Relaxed structures: Cmc21 WP2(021) on Fm-3m Au(111)

4 cells of WP2(021) on 13 of Au(111), with [1-12] along [2-31]; the film is strained by +0.9% and −0.4% in the plane and +0.0% along its normal. The learned potential PET-MAD placed the film on the substrate, for up to three pairs of terminations. DFT then relaxed up to 6 Å on each side of the interface, with the rest of the substrate held and the rest of the film rigid, and the same atoms of each slab alone.

The interface (65 Au, 64 P and 32 W atoms), relaxed in r2SCAN+rVV10:
161
Lattice="-1.4537 7.5535 0 -11.6294 -5.0357 0 0 0 40.32" pbc="T T F"
Au -11.628 -3.36 7.331
Au -8.721 -3.36 7.331
Au -10.174 -0.842 7.331
Au -7.267 -0.842 7.331
Au -4.359 -0.842 7.331
Au -11.628 1.676 7.331
Au -8.721 1.676 7.331
Au -5.813 1.676 7.331
Au -2.906 1.676 7.331
Au -7.267 4.194 7.331
Au -4.359 4.194 7.331
Au -1.452 4.194 7.331
Au -2.906 6.712 7.331
Au -10.176 -2.522 9.759
Au -7.268 -2.522 9.759
Au -11.629 -0.004 9.759
Au -8.722 -0.004 9.759
Au -5.814 -0.004 9.759
Au -2.907 -0.004 9.759
Au -10.176 2.514 9.759
Au -7.268 2.514 9.759
Au -4.361 2.514 9.759
Au -1.454 2.514 9.759
Au -5.814 5.032 9.759
Au -2.907 5.032 9.759
Au -1.454 7.55 9.759
Au -10.176 -4.196 12.13
Au -11.629 -1.679 12.13
Au -8.722 -1.679 12.13
Au -5.815 -1.679 12.13
Au -10.176 0.839 12.13
Au -7.268 0.839 12.13
Au -4.361 0.839 12.13
Au -1.454 0.839 12.13
Au -8.722 3.357 12.13
Au -5.815 3.357 12.13
Au -2.907 3.357 12.13
Au -4.361 5.875 12.13
Au -1.454 5.875 12.13
Au -2.947 1.698 14.436
Au -5.824 1.771 14.416
Au -2.812 6.674 14.412
Au -8.808 -3.432 14.476
Au -10.105 -0.915 14.518
Au -4.365 -0.774 14.497
Au -8.745 1.708 14.526
Au -4.421 4.205 14.494
Au -1.392 4.164 14.484
Au -7.323 4.272 14.463
Au -11.672 -3.39 14.616
Au -7.268 -0.775 14.579
Au -11.589 1.576 14.659
Au -7.448 -2.605 16.72
Au -2.626 -0.067 16.686
Au -10.199 -4.302 16.808
Au -5.595 0.431 16.777
Au -1.827 2.541 16.802
Au -7.186 2.69 16.799
Au -3.001 4.963 16.753
Au -11.399 -0.592 16.897
Au -8.695 0.228 16.873
Au -5.849 5.19 16.851
Au -4.694 2.97 18.154
Au -12.801 1.168 18.346
Au -9.463 2.387 18.396
P -10.566 -3.457 18.977
P -7.596 -2.24 19.013
P -4.655 -1.261 18.984
P -1.918 0.177 18.985
P -11.345 -1.421 19.196
P -8.479 -0.258 19.231
P -5.535 0.765 19.211
P -2.493 2.277 19.163
P -10.952 1.571 20.343
P -7.981 2.835 20.375
P -5.138 4.066 20.384
P -2.274 5.313 20.384
W -8.777 -3.632 20.664
W -5.873 -2.407 20.733
W -2.959 -1.162 20.737
W -0.068 0.153 20.659
W -10.025 -0.646 21.13
W -7.112 0.615 21.113
W -4.217 1.86 21.095
W -1.303 3.143 21.112
P -10.796 -2.899 21.901
P -7.891 -1.633 21.918
P -4.981 -0.375 21.919
P -2.093 0.884 21.903
P -6.069 2.206 22.733
P -3.163 3.464 22.745
P -11.897 -0.294 22.751
P -8.99 0.959 22.75
P -12.718 1.685 22.944
P -9.812 2.935 22.947
P -6.898 4.177 22.96
P -3.991 5.436 22.96
P -10.767 -2.943 24.069
P -7.862 -1.683 24.078
P -4.954 -0.426 24.076
P -2.045 0.835 24.068
W -10.06 -0.564 24.393
W -7.153 0.695 24.393
W -4.246 1.954 24.393
W -1.338 3.213 24.393
W -11.313 2.413 24.863
W -8.406 3.672 24.863
W -5.498 4.931 24.863
W -2.591 6.19 24.863
P -12.083 0.167 25.632
P -9.175 1.426 25.632
P -6.268 2.685 25.632
P -3.361 3.944 25.632
P -8.819 -3.523 26.458
P -5.912 -2.264 26.458
P -3.004 -1.005 26.458
P -0.097 0.254 26.458
P -9.657 -1.548 26.657
P -6.75 -0.289 26.657
P -3.843 0.969 26.657
P -0.935 2.228 26.657
P -12.07 0.125 27.781
P -9.162 1.384 27.781
P -6.255 2.642 27.781
P -3.348 3.901 27.781
W -11.355 2.506 28.099
W -8.447 3.765 28.099
W -5.54 5.024 28.099
W -2.633 6.283 28.099
W -11.134 -2.129 28.56
W -8.227 -0.87 28.56
W -5.319 0.389 28.56
W -2.412 1.648 28.56
P -9.006 -3.09 29.423
P -6.099 -1.831 29.423
P -3.191 -0.572 29.423
P -0.284 0.687 29.423
P -10.124 -0.463 30.092
P -7.217 0.796 30.092
P -4.309 2.054 30.092
P -1.402 3.313 30.092
P -10.95 1.511 30.319
P -8.043 2.77 30.319
P -5.136 4.028 30.319
P -2.228 5.287 30.319
P -8.979 -3.138 31.652
W -11.208 -1.954 31.655
P -6.072 -1.879 31.652
W -8.3 -0.695 31.655
P -3.164 -0.62 31.652
W -5.393 0.563 31.655
P -0.257 0.639 31.652
W -2.486 1.822 31.655
W -12.408 0.885 32.111
W -9.501 2.144 32.111
W -6.593 3.403 32.111
W -3.686 4.662 32.111
P -10.302 -0.024 32.981
P -7.394 1.235 32.981
P -4.487 2.494 32.981
P -1.58 3.753 32.981

The strained slab of Cmc21 WP2(021) alone (64 P and 32 W atoms), relaxed in r2SCAN+rVV10:
96
Lattice="-1.4537 7.5535 0 -11.6294 -5.0357 0 0 0 28" pbc="T T F"
P -7.436 -2.691 6.899
P -1.614 -0.172 6.899
P -10.461 -3.678 6.982
P -4.629 -1.205 6.97
P -11.319 -1.628 7.333
P -5.485 0.841 7.349
P -8.263 -0.756 7.577
P -2.432 1.758 7.58
P -10.957 1.588 8.61
P -8.043 2.829 8.619
P -5.14 4.102 8.612
P -2.232 5.348 8.622
W -8.753 -3.651 8.773
W -5.853 -2.4 8.781
W -2.936 -1.137 8.77
W -0.037 0.125 8.787
W -7.114 0.588 9.247
W -4.211 1.845 9.248
W -10.027 -0.665 9.254
W -1.303 3.111 9.25
P -10.806 -2.881 10.03
P -4.994 -0.363 10.032
P -7.912 -1.625 10.072
P -2.093 0.894 10.074
P -11.907 -0.299 10.909
P -8.997 0.958 10.889
P -6.092 2.215 10.905
P -3.176 3.478 10.889
P -12.719 1.686 11.077
P -9.815 2.939 11.077
P -6.905 4.202 11.077
P -4 5.456 11.077
P -10.773 -2.944 12.196
P -7.865 -1.686 12.232
P -4.958 -0.427 12.198
P -2.052 0.832 12.234
W -10.066 -0.561 12.526
W -7.159 0.698 12.526
W -4.252 1.957 12.526
W -1.344 3.216 12.526
W -11.319 2.416 12.995
W -8.411 3.675 12.995
W -5.504 4.934 12.995
W -2.597 6.193 12.995
P -12.089 0.17 13.764
P -9.181 1.429 13.764
P -6.274 2.688 13.764
P -3.367 3.947 13.764
P -8.825 -3.52 14.591
P -5.917 -2.261 14.591
P -3.01 -1.002 14.591
P -0.103 0.257 14.591
P -9.663 -1.545 14.789
P -6.756 -0.286 14.789
P -3.849 0.973 14.789
P -0.941 2.232 14.789
P -12.075 0.128 15.913
P -9.168 1.387 15.913
P -6.261 2.646 15.913
P -3.353 3.905 15.913
W -11.361 2.509 16.232
W -8.453 3.768 16.232
W -5.546 5.027 16.232
W -2.638 6.286 16.232
W -11.14 -2.125 16.692
W -8.232 -0.866 16.692
W -5.325 0.393 16.692
W -2.418 1.651 16.692
P -9.012 -3.087 17.555
P -6.105 -1.828 17.555
P -3.197 -0.569 17.555
P -0.29 0.69 17.555
P -10.13 -0.46 18.224
P -7.222 0.799 18.224
P -4.315 2.058 18.224
P -1.408 3.317 18.224
P -10.956 1.514 18.451
P -8.049 2.773 18.451
P -5.142 4.032 18.451
P -2.234 5.291 18.451
P -8.985 -3.135 19.784
W -11.213 -1.951 19.787
P -6.078 -1.876 19.784
W -8.306 -0.692 19.787
P -3.17 -0.617 19.784
W -5.399 0.567 19.787
P -0.263 0.642 19.784
W -2.491 1.826 19.787
W -12.414 0.888 20.243
W -9.507 2.147 20.243
W -6.599 3.406 20.243
W -3.692 4.665 20.243
P -10.307 -0.02 21.114
P -7.4 1.239 21.114
P -4.493 2.498 21.114
P -1.585 3.756 21.114
